Relaxed point defects in MgHf2N4Li2 (R-3m)

Each is one defect in a periodic cell, named by the atoms that it adds and removes. Nearby atoms may have rearranged, and its site needn't be the most stable one. Unless it was free, the lattice is the bulk crystal's, which may come from another functional.

One N vacancy (Hf24Li24Mg12N47), relaxed in r2SCAN:
107
Lattice="9.6327 5.5615 0 0 -11.1229 0 3.2109 -14.8305 -10.5525" pbc="T T T"
Mg 4.818 -23.177 -10.537
Mg 3.222 -20.385 -10.548
Mg 6.422 -20.448 -10.523
Mg 9.622 -20.386 -10.548
Mg 4.768 -17.584 -10.522
Mg 8.076 -17.584 -10.522
Mg 11.24 -17.61 -10.537
Mg 3.208 -14.83 -10.538
Mg 6.421 -14.844 -10.548
Mg 9.636 -14.83 -10.538
Mg 8.026 -12.054 -10.537
Mg 11.236 -12.048 -10.537
N 3.212 -22.247 -9.209
N 4.819 -19.464 -9.215
N 8.024 -19.463 -9.215
N 3.209 -16.684 -9.211
N 6.421 -16.688 -9.216
N 9.634 -16.684 -9.212
N 4.815 -13.905 -9.208
N 8.028 -13.905 -9.208
N 11.239 -13.903 -9.209
N 6.422 -11.126 -9.211
N 9.632 -11.123 -9.208
N 11.237 -8.341 -9.208
Hf 3.208 -18.54 -7.989
Hf 6.421 -18.539 -8.014
Hf 4.815 -15.756 -7.994
Hf 8.027 -15.755 -7.994
Hf 11.239 -15.758 -8.004
Hf 3.211 -12.978 -8.002
Hf 6.422 -12.98 -7.999
Hf 9.633 -12.977 -8.003
Hf 4.815 -10.199 -7.994
Hf 8.029 -10.198 -7.994
Hf 11.237 -10.196 -8.003
Hf 9.635 -7.417 -7.989
N 4.815 -17.61 -6.783
N 3.212 -14.829 -6.785
N 6.422 -14.828 -6.783
N 9.632 -14.829 -6.786
N 4.818 -12.046 -6.782
N 8.029 -12.045 -6.783
N 11.241 -12.049 -6.782
N 3.211 -9.268 -6.784
N 6.422 -9.267 -6.787
N 9.632 -9.265 -6.783
N 8.026 -6.484 -6.785
N 11.235 -6.487 -6.782
Li 3.21 -16.672 -5.916
Li 6.418 -16.688 -5.921
Li 4.806 -13.906 -5.915
Li 8.037 -13.897 -5.92
Li 11.233 -13.916 -5.92
Li 3.208 -11.127 -5.919
Li 6.43 -11.117 -5.92
Li 9.638 -11.122 -5.918
Li 4.823 -8.349 -5.922
Li 8.012 -8.335 -5.922
Li 11.251 -8.349 -5.915
Li 9.625 -5.553 -5.921
Li 1.578 -12.042 -4.652
Li 4.841 -12.04 -4.652
Li 9.611 -9.251 -4.653
Li 1.612 -6.516 -4.652
Li 4.81 -6.514 -4.652
Li 6.442 -3.694 -4.653
Li 3.212 -14.832 -4.611
Li 8.023 -12.052 -4.636
Li 3.213 -9.263 -4.638
Li 6.422 -9.271 -4.636
Li 8.032 -6.491 -4.637
Li 9.631 -3.709 -4.636
N 1.614 -13.911 -3.75
N 3.21 -11.137 -3.771
N 6.426 -11.123 -3.76
N 9.643 -11.12 -3.771
N 1.604 -8.35 -3.761
N 4.817 -8.35 -3.761
N 8.022 -8.343 -3.76
N 6.411 -5.559 -3.77
N 9.628 -5.562 -3.76
N 8.031 -2.782 -3.761
N 4.808 -13.911 -3.749
N 3.211 -5.555 -3.749
Hf 3.211 -12.901 -2.609
Hf 1.54 -4.672 -2.608
Hf 4.882 -4.672 -2.607
Hf 1.6 -10.177 -2.541
Hf 4.822 -10.176 -2.539
Hf 8.008 -10.2 -2.54
Hf 3.211 -7.406 -2.538
Hf 6.436 -7.429 -2.54
Hf 9.64 -7.419 -2.539
Hf 8.047 -4.639 -2.539
Hf 6.414 -1.857 -2.54
Hf 9.619 -1.867 -2.54
N 1.619 -12.058 -1.347
N 3.211 -9.266 -1.342
N 6.422 -9.269 -1.336
N 1.606 -6.472 -1.347
N 4.815 -6.472 -1.346
N 8.03 -6.49 -1.341
N 6.408 -3.715 -1.347
N 9.633 -3.707 -1.336
N 4.802 -0.935 -1.347
N 8.025 -0.928 -1.342
N 9.647 1.846 -1.347
